Relaxed structures from a DFT study of the gas-phase reaction MoOF4 + Si(OH)(OSiH3)3 → Mo(OSi(OSiH3)3)(OH)F4; second reactant: a molecular model of a lone silanol, surface modeled: silica

They can include metastable forms and fragments. Learned potentials proposed many of the starting structures.

A free molecule (4 F, 10 H, 1 Mo, 5 O and 4 Si atoms, singlet), relaxed in ωB97X-D3(BJ):
24
pbc="F F F"
Mo 1.249 1.067 -1.847
F 2.727 2.188 -1.911
F 1.394 0.668 -3.636
F 0.195 2.467 -2.4
F 2.41 -0.339 -1.588
O 1.267 1.605 -0.034
H 1.954 2.231 0.235
O -0.153 0.066 -1.355
Si -0.862 -0.549 0.045
O -1.605 0.662 0.774
Si -1.589 2.273 1.13
H -1.31 3.059 -0.093
H -2.934 2.608 1.655
H -0.568 2.549 2.169
O 0.319 -1.204 0.911
Si 1.528 -0.819 1.969
H 2.781 -0.544 1.231
H 1.133 0.363 2.773
H 1.712 -1.99 2.857
O -1.905 -1.671 -0.425
Si -1.925 -3.316 -0.579
H -1.984 -3.937 0.767
H -0.701 -3.765 -1.287
H -3.131 -3.673 -1.36

The reactants' complex (4 F, 10 H, 1 Mo, 5 O and 4 Si atoms, singlet), relaxed in ωB97X-D3(BJ):
24
pbc="F F F"
Mo -2.884 0.415 0.515
F -4.413 0.931 -0.311
F -1.596 0.565 -0.941
F -2.379 2.157 0.845
F -3.039 -1.316 -0.104
O -3.347 0.077 2.064
O -0.945 -0.167 1.316
H -0.92 -0.43 2.245
Si 0.57 -0.111 0.549
O 0.906 1.395 0.14
Si 0.704 2.55 -1.026
H -0.528 3.325 -0.775
H 0.672 1.918 -2.364
H 1.887 3.442 -0.93
O 0.637 -1.174 -0.643
Si 0.064 -1.626 -2.129
H 0.993 -2.677 -2.613
H 0.087 -0.48 -3.063
H -1.298 -2.185 -2
O 1.531 -0.594 1.756
Si 3.002 -1.342 1.842
H 3.854 -0.898 0.711
H 3.624 -0.963 3.132
H 2.815 -2.812 1.782
